Relaxed surfaces of Tb2NiRh2 (Cmce)

Miller indices refer to the conventional cell with roughly a = 5.7 Å, b = 9.3 Å, c = 7.4 Å. A slab's termination, or an adsorbate's site, needn't be the most stable one. Unless it was free, the lattice is the bulk crystal's, which may come from another functional.

A (021) slab (12 Ni, 24 Rh and 24 Tb atoms), relaxed in r2SCAN:
60
Lattice="9.0509 0 0 3.523 10.73 0 0 0 27.014" pbc="T T F"
Tb 1.205 2.8 8.191
Tb 2.921 7.745 8.2
Ni 5.852 4.055 8.534
Tb 5.021 1.326 8.63
Tb 6.756 6.712 8.633
Rh 7.582 2.002 9.403
Rh 8.469 4.631 9.394
Rh 9.462 7.293 9.499
Rh 10.291 9.945 9.49
Rh 3.475 3.396 9.618
Rh 4.28 5.921 9.629
Rh 2.362 0.703 9.735
Rh 5.017 8.794 9.718
Ni 1.842 5.285 9.788
Ni 9.053 0.038 9.86
Tb 7.854 9.316 10.73
Tb 6.186 3.898 10.959
Tb 9.788 2.694 11.282
Tb 11.594 8.107 11.342
Ni 3.773 1.748 11.48
Ni 5.492 7.102 11.478
Tb 6.93 0.653 11.871
Tb 8.743 6.078 11.863
Tb 3.354 4.828 12.361
Tb 5.12 10.217 12.383
Rh 4.347 0.066 13.239
Rh 6.995 8.097 13.216
Rh 5.202 2.716 13.332
Rh 6.117 5.464 13.305
Ni 7.611 3.445 13.507
Ni 9.372 8.81 13.507
Rh 9.104 1.425 13.709
Rh 10.02 4.173 13.682
Rh 10.874 6.823 13.775
Rh 11.75 9.522 13.798
Tb 4.574 7.402 14.631
Tb 2.816 2.061 14.653
Tb 8.291 6.236 15.143
Tb 6.479 0.811 15.151
Ni 2.397 5.141 15.534
Ni 4.202 10.517 15.536
Tb 5.434 4.195 15.732
Tb 7.151 9.512 15.672
Tb 9.036 2.991 16.055
Tb 10.89 8.303 16.284
Ni 4.329 1.604 17.226
Ni 6.169 6.851 17.154
Rh 3.809 6.186 17.279
Rh 4.676 8.825 17.296
Rh 1.89 0.968 17.385
Rh 2.696 3.493 17.396
Rh 8.454 7.674 17.524
Rh 9.283 10.326 17.515
Rh 6.752 2.258 17.62
Rh 7.64 4.887 17.611
Tb 8.466 0.177 18.381
Tb 10.201 5.563 18.384
Ni 9.369 2.834 18.48
Tb 4.966 4.089 18.823
Tb 6.772 9.874 18.814

A (021) slab (6 Ni, 12 Rh and 12 Tb atoms), relaxed in r2SCAN with the first 12 atoms held:
30
Lattice="5.6468 0 0 -2.8234 8.5993 0 0 0 26.7124" pbc="T T F"
Tb 0 8.436 11.266
Ni 2.823 3.078 11.568
Tb 2.823 6.319 11.87
Tb 0 1.672 12.422
Rh 1.412 4.129 13.313
Rh 4.235 4.129 13.313
Ni 0 6.157 13.507
Rh -1.412 8.184 13.701
Rh 1.412 8.184 13.701
Tb 2.823 2.042 14.592
Tb 2.823 5.994 15.144
Ni 0 0.635 15.446
Tb 2.823 0.366 8.209
Ni 0 4.179 8.54
Tb 2.823 4.337 8.607
Rh -1.388 6.627 9.418
Rh 1.388 6.627 9.418
Rh 1.342 2.167 9.699
Rh 4.305 2.167 9.699
Ni 0 0.046 9.835
Tb 0 4.646 10.929
Tb 0 3.873 15.709
Tb 0 7.77 16.252
Rh 1.443 1.657 17.243
Rh 4.204 1.657 17.243
Ni 2.823 3.704 17.215
Rh -1.405 5.712 17.542
Rh 1.405 5.712 17.542
Tb 2.823 8.07 18.303
Tb 0 3.462 18.803

A (131) slab (10 Ni, 20 Rh and 20 Tb atoms), relaxed in r2SCAN:
50
Lattice="9.0509 0 0 4.0878 8.2533 0 0 0 26.976" pbc="T T F"
Rh 10.292 7.771 7.975
Tb 9.629 3.269 8.141
Rh 6.329 6.462 8.103
Tb 4.612 4.276 8.186
Tb 3.66 0.645 8.696
Ni 6.31 1.782 8.758
Ni 8.719 6.08 8.811
Tb 3.996 7.735 8.837
Rh 11.104 5.426 8.983
Rh 7.255 4.09 9.169
Rh 2.845 2.99 9.997
Rh 8.224 1.792 10.325
Tb 10.333 7.739 10.714
Tb 6.557 6.364 10.81
Ni 3.605 5.241 10.886
Ni 1.448 1.247 11.054
Tb 5.638 2.934 11.225
Tb 9.459 4.35 11.162
Rh 3.783 0.68 11.497
Rh 4.043 7.597 11.696
Rh 8.774 6.58 12.815
Rh 4.906 5.239 12.99
Tb 8.353 1.671 13.214
Tb 2.984 2.974 13.154
Ni 5.246 0.609 13.488
Ni 7.289 4.736 13.488
Tb 11.595 6.498 13.822
Tb 6.226 7.801 13.762
Rh 9.673 4.233 13.986
Rh 5.805 2.892 14.161
Rh 1.485 1.875 15.28
Rh 6.708 0.539 15.479
Tb 5.12 5.121 15.814
Tb 8.94 6.538 15.751
Ni 4.08 8.224 15.922
Ni 10.973 4.231 16.09
Tb 8.022 3.108 16.166
Tb 4.245 1.733 16.262
Rh 6.355 7.679 16.651
Rh 11.734 6.482 16.979
Rh 7.324 5.381 17.807
Rh 3.475 4.046 17.993
Tb 1.532 1.737 18.139
Ni 5.86 3.392 18.165
Ni 8.269 7.689 18.218
Tb 6.831 0.573 18.28
Tb 9.967 5.196 18.79
Tb 4.949 6.202 18.835
Rh 8.25 3.01 18.873
Rh 4.286 1.701 19.001

A (010) slab (6 Ni, 12 Rh and 12 Tb atoms), relaxed in r2SCAN:
30
Lattice="5.6468 0 0 0 7.2761 0 0 0 27.491" pbc="T T F"
Tb 0 4.134 7.787
Tb 2.823 6.781 7.787
Rh 1.412 1.819 8.359
Rh 4.235 1.819 8.359
Ni 0 0.157 9.453
Ni 2.823 3.481 9.453
Rh 1.412 5.457 9.855
Rh 4.235 5.457 9.855
Tb 2.823 0.782 10.705
Tb 0 2.856 10.705
Tb 2.823 4.346 12.218
Tb 0 6.568 12.218
Rh 1.412 1.819 12.928
Rh 4.235 1.819 12.928
Ni 2.823 0 13.745
Ni 0 3.638 13.745
Rh 1.412 5.457 14.563
Rh 4.235 5.457 14.563
Tb 0 0.708 15.273
Tb 2.823 2.93 15.273
Tb 0 4.42 16.786
Tb 2.823 6.494 16.786
Rh 1.412 1.819 17.636
Rh 4.235 1.819 17.636
Ni 2.823 3.795 18.038
Ni 0 7.119 18.038
Rh 1.412 5.457 19.132
Rh 4.235 5.457 19.132
Tb 2.823 0.496 19.704
Tb 0 3.143 19.704

A (001) slab (8 Ni, 16 Rh and 16 Tb atoms), relaxed in r2SCAN:
40
Lattice="5.3831 0 0 -0.5403 9.6155 0 0 0 29.9322" pbc="T T F"
Ni 3.634 8.856 8.424
Tb 2.791 1.655 8.547
Tb -0.089 6.625 8.544
Rh 0.977 8.936 9.323
Rh 2.601 6.541 9.436
Rh -0.026 1.495 9.494
Rh 3.852 4.143 9.572
Tb 1.074 3.978 10.55
Tb 3.505 8.781 10.864
Ni 3.775 2.3 11.239
Ni 0.934 7.219 11.227
Tb 1.213 0.767 11.993
Tb 3.632 5.526 12.023
Rh 2.35 3.105 13.111
Rh 0.895 5.531 13.054
Rh 3.862 0.768 13.237
Rh 4.884 7.917 13.185
Tb 5.168 3.164 14.233
Tb 2.213 8.013 14.291
Ni 2.383 4.816 14.924
Ni -0.502 9.607 15.008
Tb -0.332 6.41 15.641
Tb 2.636 1.644 15.699
Rh 3.942 4.04 16.696
Rh 2.38 6.506 16.747
Rh 0.071 1.702 16.822
Rh 0.986 8.892 16.878
Tb 1.208 4.041 17.939
Tb 3.632 8.897 17.91
Ni 4.029 2.508 18.693
Ni 0.947 7.204 18.705
Tb 3.759 5.643 19.068
Tb 1.347 0.83 19.382
Rh 3.952 0.664 20.36
Rh 2.447 3.313 20.438
Rh 4.663 7.882 20.496
Rh 0.904 5.487 20.609
Tb 5.014 3.153 21.386
Tb 1.97 7.798 21.388
Ni 3.63 5.567 21.508

A (130) slab (8 Ni, 16 Rh and 16 Tb atoms), relaxed in r2SCAN:
40
Lattice="7.2761 0 0 0 9.6307 0 0 0 25.0543" pbc="T T F"
Rh 2.03 1.02 7.897
Tb 3.019 5.915 7.894
Tb 4.439 9.481 7.953
Rh 5.335 4.514 8.055
Ni 3.4 2.946 8.264
Rh 1.898 8.243 9.023
Tb 0.634 3.299 9.053
Tb 6.549 6.692 9.206
Rh 5.437 1.942 9.305
Ni 0.163 0.357 9.421
Rh 1.771 5.707 10.281
Tb 2.901 1.033 10.547
Ni 3.622 7.415 10.511
Tb 4.351 4.281 10.589
Rh 5.464 9.072 10.567
Rh 1.762 3.293 11.736
Ni 7.188 4.894 11.717
Tb 0.781 8.163 11.749
Tb 6.53 1.777 11.917
Rh 5.485 6.658 11.926
Rh 1.847 0.791 13.128
Tb 2.892 5.672 13.137
Ni 3.55 2.556 13.337
Rh 5.4 4.156 13.318
Tb 4.419 8.917 13.305
Ni 7.26 0.034 14.543
Tb 0.713 3.169 14.466
Tb 6.539 6.417 14.507
Rh 1.825 8.008 14.487
Rh 5.409 1.743 14.774
Ni 3.801 7.092 15.633
Rh 1.799 5.507 15.749
Tb 2.911 0.757 15.848
Tb 4.272 4.151 16.002
Rh 5.536 8.837 16.031
Ni 7.038 4.503 16.79
Rh 1.697 2.935 16.999
Tb 0.801 7.599 17.102
Tb 6.657 1.535 17.16
Rh 5.668 6.43 17.157

A (112) slab (16 Ni, 32 Rh and 32 Tb atoms), relaxed in r2SCAN:
80
Lattice="5.3831 0 0 -1.0806 24.1163 0 0 0 26.9843" pbc="T T F"
Ni 2.606 23.533 7.91
Rh 0.202 20.421 8.184
Rh 0.73 8.34 8.297
Tb -0.084 5.767 8.806
Tb -0.654 17.845 8.753
Rh 2.485 1.405 8.928
Rh 1.814 13.495 8.929
Tb 2.913 20.887 8.953
Tb 3.443 8.778 9.078
Tb 0.09 23.014 9.204
Tb 0.601 10.972 9.336
Ni 2.179 3.777 9.439
Ni 1.589 15.873 9.41
Tb 5.193 2.144 9.612
Rh 2.559 6.243 9.632
Tb 4.61 14.233 9.585
Rh 1.987 18.329 9.566
Rh 3.257 11.484 10.08
Rh 2.826 23.613 10.26
Ni 0.897 7.809 10.647
Ni 0.356 19.953 10.55
Rh 3.449 16.465 10.934
Rh 4.019 4.377 10.981
Rh 4.822 9.586 11.603
Tb 2.045 13.786 11.623
Rh 4.286 21.686 11.551
Tb 2.642 1.746 11.706
Tb 0.63 17.023 11.896
Tb 1.202 4.953 11.951
Ni 4.783 12.046 11.968
Tb 3.164 19.16 12.095
Tb 3.737 7.048 12.181
Ni 4.176 24.083 12.225
Tb 2.216 10.3 12.441
Rh 0.015 2.408 12.496
Rh -0.576 14.474 12.454
Tb 1.646 22.367 12.47
Rh 0.392 19.778 13.01
Rh 0.991 7.753 13.111
Ni 3.934 4.109 13.519
Ni 3.33 16.174 13.465
Rh 0.89 12.529 13.874
Rh 1.489 0.505 13.975
Rh 2.457 5.809 14.53
Tb -0.335 9.983 14.543
Rh 1.866 17.875 14.489
Tb -0.845 22.031 14.514
Tb 3.527 13.234 14.803
Ni 2.007 20.315 14.76
Tb 4.1 1.122 14.89
Ni 2.481 8.237 15.016
Tb 0.679 15.329 15.033
Tb 1.251 3.259 15.089
Tb -0.761 18.537 15.278
Tb -0.164 6.496 15.362
Rh 2.442 10.697 15.381
Rh 1.897 22.713 15.433
Rh 3.245 15.905 16.004
Rh 3.815 3.817 16.051
Ni 0.984 12.474 16.337
Ni 1.525 0.329 16.434
Rh 3.358 20.785 16.724
Rh 4.007 8.799 16.905
Rh 5.277 1.953 17.418
Tb 2.655 6.05 17.399
Rh 4.705 14.039 17.352
Tb 2.071 18.138 17.372
Ni -0.298 16.505 17.546
Ni 0.292 4.409 17.575
Tb 1.28 9.311 17.649
Tb 0.711 21.384 17.78
Tb 3.821 11.504 17.906
Tb 3.27 23.511 18.031
Rh 0.067 6.788 18.056
Rh -0.604 18.878 18.056
Tb 2.535 2.437 18.231
Tb 1.965 14.515 18.178
Rh 1.151 11.943 18.687
Rh 0.598 23.978 18.8
Ni 3.578 20.866 19.074

A (011) slab (16 Ni, 32 Rh and 32 Tb atoms), relaxed in r2SCAN:
80
Lattice="11.2936 0 0 0 11.7032 0 0 0 26.7779" pbc="T T F"
Tb 2.816 4.289 8.194
Tb 8.477 4.289 8.194
Ni 0 4.407 8.191
Ni 0 11.633 8.432
Rh 4.302 1.986 8.736
Rh 6.992 1.986 8.736
Rh 1.324 2.112 8.735
Rh 9.97 2.112 8.735
Tb 5.647 8.712 9.021
Tb 0 8.928 9.095
Tb 2.752 11.397 9.186
Tb 8.542 11.397 9.186
Rh 1.361 6.222 9.592
Rh 9.932 6.222 9.592
Rh 4.233 6.314 9.659
Rh 7.061 6.314 9.659
Tb 5.647 3.933 10.306
Ni 2.729 8.148 10.36
Ni 8.565 8.148 10.36
Tb 0 3.894 10.602
Ni 2.832 2.288 10.673
Ni 8.462 2.288 10.673
Tb 5.647 0.701 10.934
Tb 0 0.68 11.042
Rh 4.231 9.953 11.17
Rh 7.062 9.953 11.17
Rh 1.427 9.982 11.375
Rh 9.867 9.982 11.375
Tb 2.849 5.283 11.851
Tb 8.444 5.283 11.851
Tb 0 7.393 11.917
Tb 5.647 7.456 11.933
Rh 4.248 2.676 12.643
Rh 7.046 2.676 12.643
Rh 1.456 2.631 12.71
Rh 9.837 2.631 12.71
Tb 2.856 0.247 13.125
Tb 8.437 0.247 13.125
Ni 5.647 4.591 13.247
Ni 5.647 10.333 13.304
Ni 0 4.456 13.531
Ni 0 10.417 13.474
Tb 2.791 8.8 13.653
Tb 8.503 8.8 13.653
Rh 1.399 6.372 14.135
Rh 4.191 6.416 14.068
Rh 7.103 6.416 14.068
Rh 9.894 6.372 14.135
Tb 0 1.591 14.845
Tb 5.647 1.655 14.86
Tb 2.798 3.765 14.927
Tb 8.496 3.765 14.927
Rh 4.22 10.769 15.403
Rh 7.073 10.769 15.403
Rh 1.416 10.797 15.608
Rh 9.878 10.797 15.608
Tb 5.647 8.368 15.736
Tb 0 8.346 15.843
Ni 2.815 6.759 16.105
Ni 8.478 6.759 16.105
Tb 5.647 5.154 16.176
Ni 2.918 0.9 16.418
Ni 8.376 0.9 16.418
Tb 0 5.115 16.472
Rh 1.414 2.733 17.119
Rh 9.879 2.733 17.119
Rh 4.286 2.826 17.186
Rh 7.008 2.826 17.186
Tb 2.895 9.354 17.592
Tb 8.398 9.354 17.592
Tb 5.647 0.12 17.683
Tb 0 0.335 17.757
Rh 4.323 6.935 18.043
Rh 6.97 6.935 18.043
Rh 1.345 7.061 18.042
Rh 9.949 7.061 18.042
Ni 5.647 9.118 18.346
Ni 5.647 4.64 18.587
Tb 2.83 4.758 18.584
Tb 8.463 4.758 18.584
